Relaxed point defects in CdIn4P4Se (R3m)

Each is one defect in a periodic cell, named by the atoms that it adds and removes. Nearby atoms may have rearranged, and its site needn't be the most stable one. Unless it was free, the lattice is the bulk crystal's, which may come from another functional.

Se in place of one P atom (Cd16In64P63Se17, charge +1), relaxed in r2SCAN+rVV10:
160
Lattice="-16.7123 0 0 -8.3561 -14.4733 0 -8.3561 4.8244 17.2062" pbc="T T T"
Cd -8.357 -7.227 -0.001
Cd -10.439 -3.622 -0.002
Cd -6.277 -3.622 -0.001
P -18.8 -10.854 2.499
P -14.63 -10.853 2.499
P -22.96 -10.848 2.491
P -10.471 -10.846 2.488
P -20.888 -7.238 2.497
P -16.714 -7.242 2.499
P -12.539 -7.239 2.497
P -8.356 -7.238 2.501
P -18.796 -3.641 2.489
P -14.63 -3.645 2.488
P -10.446 -3.618 2.501
P -6.266 -3.618 2.501
Se -16.714 0 2.487
P -12.518 0.015 2.489
P -8.357 0.004 2.496
P -4.198 0.018 2.489
In -20.878 -12.054 3.341
In -16.715 -12.061 3.328
In -12.553 -12.051 3.342
In -22.977 -8.429 3.327
In -18.803 -8.444 3.328
In -14.625 -8.443 3.328
In -10.45 -8.427 3.328
In -20.902 -4.835 3.328
In -16.714 -4.844 3.342
In -12.523 -4.836 3.327
In -8.356 -4.825 3.324
In -10.431 -1.211 3.326
In -6.283 -1.21 3.327
In -25.073 -11.9 3.375
In -18.947 -1.288 3.377
In -14.484 -1.291 3.374
P -25.068 -12.067 5.907
P -20.884 -12.058 5.896
P -16.712 -12.061 5.891
P -12.54 -12.057 5.897
P -22.979 -8.444 5.889
P -18.8 -8.443 5.891
P -14.623 -8.442 5.891
P -10.444 -8.443 5.889
P -20.889 -4.823 5.889
P -16.711 -4.831 5.897
P -12.533 -4.823 5.888
P -8.355 -4.824 5.887
P -18.795 -1.201 5.908
P -14.628 -1.203 5.906
P -10.445 -1.206 5.888
P -6.265 -1.205 5.888
In -25.068 -9.637 6.721
In -20.889 -9.644 6.715
In -16.712 -9.649 6.714
In -12.534 -9.642 6.716
In -22.98 -6.03 6.71
In -18.805 -6.034 6.715
In -14.617 -6.034 6.715
In -10.442 -6.029 6.71
In -20.9 -2.418 6.72
In -16.712 -2.429 6.72
In -12.524 -2.417 6.72
In -8.355 -2.414 6.71
In -18.817 1.216 6.721
In -14.608 1.214 6.72
In -10.439 1.203 6.715
In -6.272 1.204 6.716
P -25.069 -9.648 9.278
P -20.89 -9.647 9.278
P -16.712 -9.647 9.278
P -12.535 -9.647 9.278
P -22.979 -6.029 9.273
P -18.801 -6.029 9.277
P -14.623 -6.029 9.278
P -10.444 -6.029 9.273
P -20.89 -2.41 9.278
P -16.713 -2.411 9.278
P -12.534 -2.411 9.278
P -8.356 -2.411 9.273
P -18.801 1.207 9.279
P -14.624 1.208 9.278
P -10.445 1.208 9.278
P -6.268 1.208 9.278
In -27.159 -10.852 10.099
In -22.979 -10.852 10.099
In -18.801 -10.854 10.099
In -14.625 -10.854 10.1
In -25.068 -7.233 10.096
In -20.892 -7.235 10.097
In -16.713 -7.236 10.099
In -12.533 -7.234 10.097
In -22.981 -3.619 10.096
In -18.803 -3.619 10.099
In -14.623 -3.619 10.099
In -10.443 -3.618 10.097
In -20.893 0.001 10.1
In -16.713 0.001 10.099
In -12.533 0.001 10.099
In -8.357 -0.001 10.097
P -27.155 -10.854 12.665
P -22.978 -10.854 12.665
P -18.798 -10.853 12.67
P -14.623 -10.853 12.671
P -25.067 -7.235 12.663
P -20.89 -7.235 12.665
P -16.711 -7.237 12.67
P -12.531 -7.235 12.665
P -22.978 -3.618 12.663
P -18.799 -3.616 12.665
P -14.622 -3.616 12.665
P -10.443 -3.618 12.664
P -20.888 0.001 12.666
P -16.71 0.001 12.664
P -12.533 0.001 12.664
P -8.355 0 12.665
In -27.155 -8.442 13.465
In -22.98 -8.442 13.465
In -18.803 -8.44 13.461
In -14.619 -8.44 13.46
In -25.067 -4.824 13.466
In -20.889 -4.822 13.465
In -16.711 -4.822 13.463
In -12.533 -4.822 13.465
In -22.978 -1.207 13.465
In -18.799 -1.205 13.47
In -14.622 -1.205 13.47
In -10.445 -1.207 13.465
In -20.888 2.412 13.464
In -16.711 2.412 13.47
In -12.534 2.412 13.463
In -8.355 2.409 13.461
Se -31.305 -8.422 16.087
Se -27.153 -8.436 16.078
Se -22.987 -8.435 16.078
Se -18.834 -8.421 16.088
Se -29.24 -4.82 16.078
Se -25.07 -4.823 16.078
Se -20.899 -4.819 16.078
Se -16.712 -4.813 16.077
Se -27.157 -1.212 16.078
Se -22.983 -1.212 16.078
Se -18.803 -1.205 16.082
Se -14.622 -1.205 16.082
Se -25.07 2.379 16.088
Se -20.884 2.409 16.077
Se -16.713 2.415 16.082
Se -12.544 2.41 16.077
Cd -16.714 -9.646 17.022
Cd -27.155 -6.028 17.203
Cd -22.986 -6.027 17.202
Cd -18.802 -5.998 17.191
Cd -14.625 -6 17.193
Cd -25.071 -2.417 17.203
Cd -20.891 -2.41 17.2
Cd -12.538 -2.411 17.201
Cd -22.957 1.192 17.19
Cd -10.474 1.192 17.191
Cd -20.867 4.81 17.191
Cd -16.714 4.823 17.2
Cd -12.562 4.811 17.191
